Relaxed structures from a DFT study of Zr(NMe2)4 adsorbed on fluorinated wurtzite ZnO(10-10), with 11.9 F per nm²

They can include metastable forms and reference structures, such as a clean host or a free molecule. Learned potentials proposed many of the starting structures, and made any amorphous part.

A slab (C8F48H24N4O72Zn96Zr), relaxed in r2SCAN+rVV10 with the first 108 atoms held:
253
Lattice="13.9097 0 0 -5.8234 14.46 0 0 0 37" pbc="T T F"
F 13.657 0.016 5
F 5.731 2.426 5
F 11.716 4.836 5
F 3.79 7.246 5
F 9.775 9.656 5
F 1.849 12.066 5
F 2.727 1.533 5.566
F 8.711 3.943 5.566
F 0.785 6.353 5.566
F 6.77 8.763 5.566
F -1.156 11.173 5.566
F 4.829 13.583 5.566
Zn 1.245 0.408 6.164
Zn 7.229 2.818 6.164
Zn -0.696 5.228 6.164
Zn 5.288 7.638 6.164
Zn -2.637 10.048 6.164
Zn 3.347 12.458 6.164
Zn 4.421 1.987 6.353
Zn 10.405 4.397 6.353
Zn 2.48 6.807 6.353
Zn 8.464 9.217 6.353
Zn 0.539 11.627 6.353
Zn 6.523 14.037 6.353
O 8.132 1.248 6.753
O 0.207 3.658 6.753
O 6.191 6.068 6.753
O -1.734 8.478 6.753
O 4.25 10.888 6.753
O -3.675 13.298 6.753
F 5.126 0.111 6.923
F 11.11 2.521 6.923
F 3.185 4.931 6.923
F 9.169 7.341 6.923
F 1.244 9.751 6.923
F 7.228 12.161 6.923
Zn 7.046 0.009 7.645
O 13.606 0.582 7.563
Zn -0.88 2.418 7.645
O 5.681 2.992 7.563
Zn 5.105 4.829 7.645
O 11.665 5.402 7.563
Zn -2.821 7.239 7.645
O 3.74 7.812 7.563
Zn 3.163 9.649 7.645
O 9.724 10.222 7.563
Zn -4.762 12.059 7.645
O 1.798 12.632 7.563
Zn 9.713 1.339 7.679
Zn 1.788 3.749 7.679
Zn 7.772 6.159 7.679
Zn -0.153 8.569 7.679
Zn 5.831 10.979 7.679
Zn -2.094 13.389 7.679
F 2.922 2.118 7.988
F 8.906 4.528 7.988
F 0.981 6.938 7.988
F 6.965 9.348 7.988
F -0.961 11.758 7.988
F 5.024 14.168 7.988
Zn 13.888 0.024 9.412
Zn 5.962 2.434 9.412
Zn 11.947 4.844 9.412
Zn 4.021 7.254 9.412
Zn 10.005 9.664 9.412
Zn 2.08 12.074 9.412
O 6.696 0.603 9.505
O 12.681 3.013 9.505
O 4.755 5.423 9.505
O 10.739 7.833 9.505
O 2.814 10.243 9.505
O 8.798 12.653 9.505
O 9.691 1.833 9.573
O 1.766 4.242 9.573
O 7.75 6.652 9.573
O -0.175 9.062 9.573
O 5.809 11.473 9.573
O -2.116 13.883 9.573
Zn 3 1.22 9.766
Zn 8.985 3.63 9.766
Zn 1.059 6.04 9.766
Zn 7.043 8.45 9.766
Zn -0.882 10.86 9.766
Zn 5.102 13.27 9.766
Zn 8.406 0.615 10.447
Zn 11.454 1.827 10.44
Zn 0.481 3.025 10.447
Zn 3.529 4.237 10.44
Zn 6.465 5.435 10.447
Zn 9.513 6.647 10.44
Zn -1.46 7.845 10.447
Zn 1.588 9.057 10.44
Zn 4.524 10.255 10.447
Zn 7.572 11.467 10.44
Zn -3.401 12.665 10.447
Zn -0.353 13.877 10.44
O 12.227 0.025 10.519
O 1.209 1.193 10.48
O 4.302 2.435 10.519
O 7.193 3.603 10.48
O 10.286 4.845 10.519
O -0.732 6.013 10.48
O 2.361 7.255 10.519
O 5.252 8.423 10.48
O 8.345 9.665 10.519
O -2.673 10.833 10.48
O 0.42 12.075 10.519
O 3.311 13.243 10.48
O 5.232 0.034 12.287
Zn 1.44 0.603 12.347
O 8.151 1.201 12.335
O 11.249 2.432 12.299
Zn 7.402 3.028 12.348
O 0.215 3.572 12.312
O 3.286 4.819 12.301
Zn -0.479 5.41 12.343
O 9.31 7.212 12.333
Zn 5.469 7.832 12.349
O -1.697 8.415 12.342
O 1.396 9.655 12.312
Zn -2.439 10.247 12.35
O 4.294 10.816 12.341
O 7.381 12.035 12.318
Zn 3.543 12.633 12.343
O -3.66 13.223 12.33
Zn 4.537 1.869 12.393
Zn 10.532 4.256 12.371
O 6.209 5.985 12.381
Zn 2.603 6.659 12.378
Zn 8.587 9.048 12.365
Zn 0.647 11.464 12.377
Zn 6.655 13.856 12.367
Zn 9.967 1.166 12.984
Zn 2 3.621 13.094
Zn 7.992 6.041 13.13
Zn 0.103 8.428 13.054
Zn 6.073 10.842 13.094
Zn -1.867 13.273 13.06
O 2.746 1.819 13.209
O 8.729 4.225 13.243
O 0.815 6.631 13.216
O 6.804 9.031 13.207
O -1.14 11.468 13.217
O 4.862 13.842 13.184
O 13.668 0.585 13.335
O -2.159 5.413 13.335
O 3.787 7.873 13.315
O 9.792 10.216 13.339
O 1.857 12.659 13.307
Zn 6.905 0.006 13.358
Zn 12.917 2.41 13.397
O 5.759 3.049 13.392
Zn -2.909 7.231 13.405
Zn 3.047 9.691 13.438
Zn 9.047 12.045 13.406
Zn 4.918 4.836 13.46
F 10.026 1.88 14.834
F 0.01 9.332 14.834
F 1.406 4.255 14.856
F 5.905 11.77 14.862
F -2.148 13.995 14.877
Zn 8.93 3.554 15.015
F 7.969 6.889 14.979
Zn 2.781 1.347 15.104
Zn 0.892 6.164 15.118
Zn 6.84 8.546 15.095
Zn -1.116 10.992 15.109
Zn 4.851 13.505 15.113
O 6.466 0.495 15.155
Zn 6.016 2.388 15.228
O 12.693 2.956 15.25
Zn -1.697 4.812 15.171
O 4.271 5.36 15.177
Zn 4.15 7.224 15.174
Zn -3.782 9.608 15.192
Zn 2.211 12.227 15.21
Zn -5.692 14.451 15.183
O 10.731 7.774 15.263
O 2.768 10.368 15.261
O 8.756 12.596 15.251
F 10.27 4.758 15.827
F 4.159 2.484 15.864
F 2.182 7.456 15.858
O 5.208 8.565 15.939
F 8.203 9.733 15.905
F 12.142 0.066 15.959
F 0.305 12.095 15.956
O 3.233 13.588 15.998
O 1.244 1.175 16.102
O -0.695 6.107 16.074
O -2.677 10.843 16.067
O 7.672 2.8 16.177
Zn 9.593 6.628 16.421
Zn 1.513 9.314 16.434
Zn 8.215 0.786 16.496
Zn 0.443 2.868 16.505
Zn 7.51 11.63 16.464
Zn -0.397 14 16.47
Zn 11.554 1.99 16.552
Zn -1.602 7.676 16.637
Zn 4.333 10.137 16.554
Zn -3.563 12.449 16.596
Zn 3.675 4.609 16.816
F 1.94 3.83 17.301
F -0.153 8.823 17.286
F 5.842 11.148 17.292
F -2.004 13.426 17.324
F 9.889 1.678 17.403
F 8.228 5.627 17.351
F 5.494 3.797 17.622
H 4.819 7.386 17.717
F 6.732 0.279 17.758
F -0.983 2.51 17.826
Zn 7.579 3.803 17.771
F 10.826 7.193 17.821
F 2.891 9.627 17.786
F 8.856 12.064 17.805
H 2.996 1.24 18.324
H 5.917 6.24 18.433
H 2.311 7.092 18.455
N 3.866 5.652 18.574
C 4.914 6.686 18.552
H 4.739 1.166 18.662
H 1.814 5.487 19.017
C 3.755 1.309 19.113
C 2.607 6.231 19.064
H 1.592 2.76 19.55
H 4.899 7.277 19.475
H 6.671 1.694 19.657
N 7.234 3.75 19.672
Zr 4.962 4.135 19.727
H 3.587 0.479 19.811
N 3.683 2.593 19.779
H 8.104 5.643 20.034
H 2.717 6.584 20.098
H 8.315 1.985 20.203
C 7.295 2.384 20.233
C 2.36 2.861 20.324
H 9.17 4.277 20.373
C 8.134 4.629 20.435
H 2.297 3.88 20.722
H 2.123 2.172 21.145
H 6.212 6.675 21.149
H 6.966 2.384 21.282
H 7.844 4.653 21.49
N 4.956 5.033 21.579
C 5.603 6.274 21.961
H 4.867 7.042 22.238
H 3.792 3.515 22.473
C 4.233 4.482 22.716
H 6.262 6.129 22.828
H 3.428 5.153 23.048
H 4.908 4.334 23.57

A slab (C8F48H24N4O72Zn96Zr), relaxed in r2SCAN+rVV10 with the first 108 atoms held:
253
Lattice="13.9097 0 0 -5.8234 14.46 0 0 0 37" pbc="T T F"
F 13.657 0.016 5
F 5.731 2.426 5
F 11.716 4.836 5
F 3.79 7.246 5
F 9.775 9.656 5
F 1.849 12.066 5
F 2.727 1.533 5.566
F 8.711 3.943 5.566
F 0.785 6.353 5.566
F 6.77 8.763 5.566
F -1.156 11.173 5.566
F 4.829 13.583 5.566
Zn 1.245 0.408 6.164
Zn 7.229 2.818 6.164
Zn -0.696 5.228 6.164
Zn 5.288 7.638 6.164
Zn -2.637 10.048 6.164
Zn 3.347 12.458 6.164
Zn 4.421 1.987 6.353
Zn 10.405 4.397 6.353
Zn 2.48 6.807 6.353
Zn 8.464 9.217 6.353
Zn 0.539 11.627 6.353
Zn 6.523 14.037 6.353
O 8.132 1.248 6.753
O 0.207 3.658 6.753
O 6.191 6.068 6.753
O -1.734 8.478 6.753
O 4.25 10.888 6.753
O -3.675 13.298 6.753
F 5.126 0.111 6.923
F 11.11 2.521 6.923
F 3.185 4.931 6.923
F 9.169 7.341 6.923
F 1.244 9.751 6.923
F 7.228 12.161 6.923
Zn 7.046 0.009 7.645
O 13.606 0.582 7.563
Zn -0.88 2.418 7.645
O 5.681 2.992 7.563
Zn 5.105 4.829 7.645
O 11.665 5.402 7.563
Zn -2.821 7.239 7.645
O 3.74 7.812 7.563
Zn 3.163 9.649 7.645
O 9.724 10.222 7.563
Zn -4.762 12.059 7.645
O 1.798 12.632 7.563
Zn 9.713 1.339 7.679
Zn 1.788 3.749 7.679
Zn 7.772 6.159 7.679
Zn -0.153 8.569 7.679
Zn 5.831 10.979 7.679
Zn -2.094 13.389 7.679
F 2.922 2.118 7.988
F 8.906 4.528 7.988
F 0.981 6.938 7.988
F 6.965 9.348 7.988
F -0.961 11.758 7.988
F 5.024 14.168 7.988
Zn 13.888 0.024 9.412
Zn 5.962 2.434 9.412
Zn 11.947 4.844 9.412
Zn 4.021 7.254 9.412
Zn 10.005 9.664 9.412
Zn 2.08 12.074 9.412
O 6.696 0.603 9.505
O 12.681 3.013 9.505
O 4.755 5.423 9.505
O 10.739 7.833 9.505
O 2.814 10.243 9.505
O 8.798 12.653 9.505
O 9.691 1.833 9.573
O 1.766 4.242 9.573
O 7.75 6.652 9.573
O -0.175 9.062 9.573
O 5.809 11.473 9.573
O -2.116 13.883 9.573
Zn 3 1.22 9.766
Zn 8.985 3.63 9.766
Zn 1.059 6.04 9.766
Zn 7.043 8.45 9.766
Zn -0.882 10.86 9.766
Zn 5.102 13.27 9.766
Zn 8.406 0.615 10.447
Zn 11.454 1.827 10.44
Zn 0.481 3.025 10.447
Zn 3.529 4.237 10.44
Zn 6.465 5.435 10.447
Zn 9.513 6.647 10.44
Zn -1.46 7.845 10.447
Zn 1.588 9.057 10.44
Zn 4.524 10.255 10.447
Zn 7.572 11.467 10.44
Zn -3.401 12.665 10.447
Zn -0.353 13.877 10.44
O 12.227 0.025 10.519
O 1.209 1.193 10.48
O 4.302 2.435 10.519
O 7.193 3.603 10.48
O 10.286 4.845 10.519
O -0.732 6.013 10.48
O 2.361 7.255 10.519
O 5.252 8.423 10.48
O 8.345 9.665 10.519
O -2.673 10.833 10.48
O 0.42 12.075 10.519
O 3.311 13.243 10.48
O 5.26 0.019 12.298
O 8.132 1.164 12.304
O 11.214 2.415 12.295
Zn 7.455 3.01 12.347
O 3.329 4.809 12.331
O 6.236 6.008 12.342
O 9.326 7.245 12.315
O -1.698 8.402 12.342
O 1.391 9.623 12.317
Zn -2.456 10.218 12.344
O 4.261 10.809 12.326
O 7.332 12.082 12.29
Zn 3.533 12.643 12.34
O -3.666 13.247 12.342
Zn 1.405 0.615 12.352
Zn 4.561 1.85 12.362
O 0.223 3.576 12.381
Zn 10.532 4.257 12.384
Zn -0.518 5.424 12.353
Zn 2.6 6.642 12.369
Zn 5.487 7.837 12.35
Zn 8.573 9.054 12.377
Zn 0.666 11.443 12.366
Zn 6.647 13.921 12.397
Zn -1.845 13.207 12.972
Zn 9.928 1.203 13.06
Zn 2.009 3.637 13.122
Zn 8.03 6.022 13.067
Zn 0.082 8.433 13.094
Zn 6.055 10.861 13.057
O 2.75 1.82 13.21
O 8.746 4.228 13.225
O 0.816 6.623 13.215
O 6.787 9.059 13.217
O -1.128 11.424 13.178
O 4.845 13.86 13.192
O 5.769 3.01 13.332
O -2.189 5.455 13.342
O 3.809 7.808 13.341
O 9.773 10.253 13.32
O 1.853 12.637 13.332
Zn 6.929 0.003 13.392
O -0.23 0.642 13.412
Zn 5.019 4.83 13.403
Zn 10.973 7.274 13.447
Zn 3.059 9.633 13.403
Zn 8.994 12.062 13.384
Zn 12.839 2.431 13.458
F 9.325 1.834 14.805
F 7.944 6.941 14.842
F -1.745 13.907 14.83
F -0.099 9.349 14.864
F 5.714 11.55 14.876
Zn 2.99 1.134 14.96
F 1.995 4.487 14.966
Zn 8.843 3.731 15.127
Zn 0.853 6.14 15.104
Zn 6.817 8.6 15.113
Zn -1.149 11.082 15.105
Zn 4.841 13.37 15.074
O 6.69 0.544 15.245
Zn 6.236 2.406 15.166
O 12.176 2.932 15.179
Zn -1.822 4.799 15.21
Zn 4.154 7.226 15.202
Zn -3.782 9.799 15.22
O 2.756 10.186 15.243
Zn 2.207 12.036 15.18
O 8.515 12.574 15.166
Zn 0.013 0.019 15.276
O 4.759 5.39 15.258
O 10.702 7.947 15.276
F 4.289 2.357 15.813
F 12.01 0.086 15.854
F 10.117 5.024 15.897
F 2.225 7.328 15.907
O -0.755 6.117 15.993
F 8.219 9.719 15.976
O -2.771 11.184 15.984
F 0.315 12.103 15.958
O 1.747 0.373 16.121
O 7.236 3.707 16.056
O 5.25 8.479 16.068
O 3.327 13.211 16.108
Zn 3.621 4.238 16.402
Zn 8.321 0.434 16.497
Zn 9.45 6.887 16.45
Zn 1.532 9.222 16.473
Zn 7.522 11.628 16.51
Zn -3.597 12.843 16.481
Zn -0.279 14.025 16.542
Zn 6.335 5.269 16.631
Zn -1.637 7.698 16.572
Zn 4.361 10.091 16.577
Zn 11.58 2.082 16.764
F 9.739 1.514 17.234
F 2.259 3.24 17.33
F 7.774 6.42 17.292
F -0.134 8.733 17.295
F 5.886 11.12 17.347
F -1.935 13.73 17.421
F -0.365 1.254 17.455
Zn 1.7 1.394 17.708
F 6.907 0.057 17.826
F 4.854 4.781 17.813
F 10.824 7.204 17.801
F 2.88 9.695 17.799
F 8.846 12.363 17.776
H -0.222 3.7 17.954
H -1.585 4.818 17.967
C -1.124 3.982 18.506
H 4.732 13.213 18.534
N 11.853 2.845 18.635
H 10.123 4.077 18.696
H 10.481 0.438 19.026
C 10.632 3.32 19.305
C 4.956 13.897 19.363
H 9.934 2.5 19.463
H -0.835 4.382 19.487
H 6.614 11.783 19.507
Zr 13.021 1.214 19.604
N 1.375 1.287 19.619
H -4.44 13.625 19.602
N 6.363 13.861 19.729
H 1.697 3.35 19.966
H -2.926 14.348 20.141
H 3.114 2.34 20.247
C 6.77 12.572 20.249
H 4.314 13.632 20.215
C -4.016 14.45 20.181
H 10.875 3.773 20.272
C 2.025 2.385 20.354
H 7.823 12.574 20.527
H 6.178 12.314 21.139
H -4.328 14.364 21.23
H 1.781 2.325 21.419
H -0.289 3.73 21.366
N 12.731 1.82 21.554
C -0.829 3.122 22.093
H 11.78 0.058 22.205
H 12.187 3.683 22.401
C 12.058 1.041 22.582
H 11.146 1.548 22.928
H -0.188 3.026 22.981
H 12.703 0.904 23.462

A slab (C8F48H24N4O72Zn96Zr), relaxed in r2SCAN+rVV10 with the first 108 atoms held:
253
Lattice="13.9097 0 0 -5.8234 14.46 0 0 0 37" pbc="T T F"
F 13.657 0.016 5
F 5.731 2.426 5
F 11.716 4.836 5
F 3.79 7.246 5
F 9.775 9.656 5
F 1.849 12.066 5
F 2.727 1.533 5.566
F 8.711 3.943 5.566
F 0.785 6.353 5.566
F 6.77 8.763 5.566
F -1.156 11.173 5.566
F 4.829 13.583 5.566
Zn 1.245 0.408 6.164
Zn 7.229 2.818 6.164
Zn -0.696 5.228 6.164
Zn 5.288 7.638 6.164
Zn -2.637 10.048 6.164
Zn 3.347 12.458 6.164
Zn 4.421 1.987 6.353
Zn 10.405 4.397 6.353
Zn 2.48 6.807 6.353
Zn 8.464 9.217 6.353
Zn 0.539 11.627 6.353
Zn 6.523 14.037 6.353
O 8.132 1.248 6.753
O 0.207 3.658 6.753
O 6.191 6.068 6.753
O -1.734 8.478 6.753
O 4.25 10.888 6.753
O -3.675 13.298 6.753
F 5.126 0.111 6.923
F 11.11 2.521 6.923
F 3.185 4.931 6.923
F 9.169 7.341 6.923
F 1.244 9.751 6.923
F 7.228 12.161 6.923
Zn 7.046 0.009 7.645
O 13.606 0.582 7.563
Zn -0.88 2.418 7.645
O 5.681 2.992 7.563
Zn 5.105 4.829 7.645
O 11.665 5.402 7.563
Zn -2.821 7.239 7.645
O 3.74 7.812 7.563
Zn 3.163 9.649 7.645
O 9.724 10.222 7.563
Zn -4.762 12.059 7.645
O 1.798 12.632 7.563
Zn 9.713 1.339 7.679
Zn 1.788 3.749 7.679
Zn 7.772 6.159 7.679
Zn -0.153 8.569 7.679
Zn 5.831 10.979 7.679
Zn -2.094 13.389 7.679
F 2.922 2.118 7.988
F 8.906 4.528 7.988
F 0.981 6.938 7.988
F 6.965 9.348 7.988
F -0.961 11.758 7.988
F 5.024 14.168 7.988
Zn 13.888 0.024 9.412
Zn 5.962 2.434 9.412
Zn 11.947 4.844 9.412
Zn 4.021 7.254 9.412
Zn 10.005 9.664 9.412
Zn 2.08 12.074 9.412
O 6.696 0.603 9.505
O 12.681 3.013 9.505
O 4.755 5.423 9.505
O 10.739 7.833 9.505
O 2.814 10.243 9.505
O 8.798 12.653 9.505
O 9.691 1.833 9.573
O 1.766 4.242 9.573
O 7.75 6.652 9.573
O -0.175 9.062 9.573
O 5.809 11.473 9.573
O -2.116 13.883 9.573
Zn 3 1.22 9.766
Zn 8.985 3.63 9.766
Zn 1.059 6.04 9.766
Zn 7.043 8.45 9.766
Zn -0.882 10.86 9.766
Zn 5.102 13.27 9.766
Zn 8.406 0.615 10.447
Zn 11.454 1.827 10.44
Zn 0.481 3.025 10.447
Zn 3.529 4.237 10.44
Zn 6.465 5.435 10.447
Zn 9.513 6.647 10.44
Zn -1.46 7.845 10.447
Zn 1.588 9.057 10.44
Zn 4.524 10.255 10.447
Zn 7.572 11.467 10.44
Zn -3.401 12.665 10.447
Zn -0.353 13.877 10.44
O 12.227 0.025 10.519
O 1.209 1.193 10.48
O 4.302 2.435 10.519
O 7.193 3.603 10.48
O 10.286 4.845 10.519
O -0.732 6.013 10.48
O 2.361 7.255 10.519
O 5.252 8.423 10.48
O 8.345 9.665 10.519
O -2.673 10.833 10.48
O 0.42 12.075 10.519
O 3.311 13.243 10.48
Zn 1.462 0.591 12.343
O 11.255 2.39 12.334
Zn 7.408 3.012 12.35
O 0.245 3.593 12.342
O 3.338 4.835 12.312
Zn -0.496 5.425 12.349
O 6.233 5.995 12.34
O 9.32 7.214 12.318
Zn 5.481 7.811 12.342
O -1.72 8.403 12.33
O 1.347 9.676 12.286
Zn -2.442 10.244 12.347
O 4.267 10.842 12.336
O 7.366 12.072 12.3
Zn 3.518 12.669 12.348
O -3.667 13.212 12.315
O -0.598 14.458 12.298
O 8.15 1.165 12.38
Zn 4.546 1.84 12.379
Zn 10.534 4.225 12.362
Zn 2.588 6.643 12.377
Zn 8.592 9.034 12.366
Zn 0.651 11.511 12.393
Zn 6.649 13.897 12.372
Zn 6.083 10.807 12.984
Zn 9.932 1.222 13.13
Zn 2.044 3.608 13.055
Zn 8.012 6.018 13.092
Zn 0.073 8.453 13.06
Zn -1.883 13.264 13.098
O 2.756 1.811 13.215
O 8.751 4.21 13.198
O 0.801 6.649 13.216
O 6.8 9.022 13.182
O -1.139 11.46 13.214
O 4.846 13.865 13.243
O -0.216 0.59 13.338
O 5.73 3.049 13.319
O 11.736 5.393 13.34
O 3.794 7.843 13.306
O 9.782 10.224 13.33
Zn -0.966 2.409 13.408
Zn 4.989 4.866 13.439
Zn 10.988 7.22 13.402
Zn 3.019 9.648 13.359
Zn 9.033 12.049 13.398
O 1.873 12.693 13.389
Zn 6.854 0.022 13.458
F 1.946 4.511 14.836
F 6.141 11.523 14.837
F 7.832 6.941 14.86
F -0.205 9.18 14.874
F -2.447 13.903 14.868
F 9.912 2.066 14.981
Zn 5.041 13.199 15.016
Zn 2.839 1.345 15.116
Zn 8.793 3.732 15.088
Zn 0.824 6.172 15.108
Zn 6.782 8.675 15.108
Zn -1.109 10.986 15.108
O 6.199 0.54 15.173
Zn 6.103 2.406 15.189
Zn -1.837 4.791 15.196
Zn 4.145 7.406 15.208
O 10.69 7.763 15.248
Zn -3.763 9.614 15.171
O 2.574 10.142 15.155
Zn 2.132 12.037 15.221
Zn -5.573 14.446 15.174
O 12.674 2.955 15.265
O 4.702 5.55 15.257
O 8.808 12.588 15.256
F 6.391 14.393 15.826
F 4.127 2.634 15.871
O 7.155 3.769 15.914
F 10.151 4.911 15.912
F 8.248 9.7 15.949
F 0.268 12.148 15.862
F 2.24 7.281 15.957
O 5.166 8.769 15.994
O 1.249 1.288 16.069
O -0.737 6.032 16.068
O -2.643 10.783 16.102
O 3.784 12.443 16.178
Zn 11.539 1.806 16.423
Zn 3.458 4.494 16.438
Zn 6.279 5.33 16.542
Zn 9.451 6.807 16.469
Zn 1.538 9.181 16.471
Zn 4.321 10.425 16.495
Zn 7.643 11.617 16.54
Zn -3.472 12.457 16.528
Zn 0.344 2.855 16.636
Zn -1.627 7.638 16.595
Zn -0.279 14.203 16.77
F 1.791 4.002 17.288
F 7.781 6.343 17.295
F -0.076 8.626 17.323
F -1.974 13.387 17.319
F 10.179 0.799 17.351
F 5.98 11.319 17.408
F 1.637 13.497 17.612
H 7.524 1.621 17.735
F 12.775 2.367 17.822
F 4.837 4.829 17.783
F 10.796 7.252 17.807
F 2.841 9.919 17.758
F 9.004 12.1 17.834
Zn 3.721 13.438 17.781
H 6.165 2.741 17.887
H -0.994 10.994 18.339
H 0.777 11.135 18.331
C 6.67 1.896 18.362
N 5.752 0.755 18.531
H 3.966 1.902 18.457
C -0.103 11.061 18.977
C 4.481 1.2 19.123
H 3.83 0.342 19.28
H 7.052 2.273 19.32
H -0.014 10.124 19.539
H 3.083 11.228 19.684
N 3.386 13.334 19.689
Zr 1.106 13.747 19.687
N -0.179 12.209 19.865
H 9.807 0.874 20.045
H 4.642 1.709 20.079
H 4.727 11.719 20.098
H -2.258 12.096 20.148
C 3.669 11.981 20.217
H 5.252 14.139 20.336
C 4.178 14.333 20.431
C -1.334 12.145 20.739
H 6.482 2.438 21.252
H 3.435 11.927 21.288
N 6.798 0.37 21.412
H -1.302 11.254 21.381
H -1.387 13.03 21.377
H 3.926 14.313 21.497
C 6.674 1.678 22.007
H 1.298 12.807 21.99
C 1.211 13.815 22.431
H 7.588 1.96 22.548
H 5.846 1.707 22.729
H 2.137 13.999 22.993
H 0.38 13.757 23.147
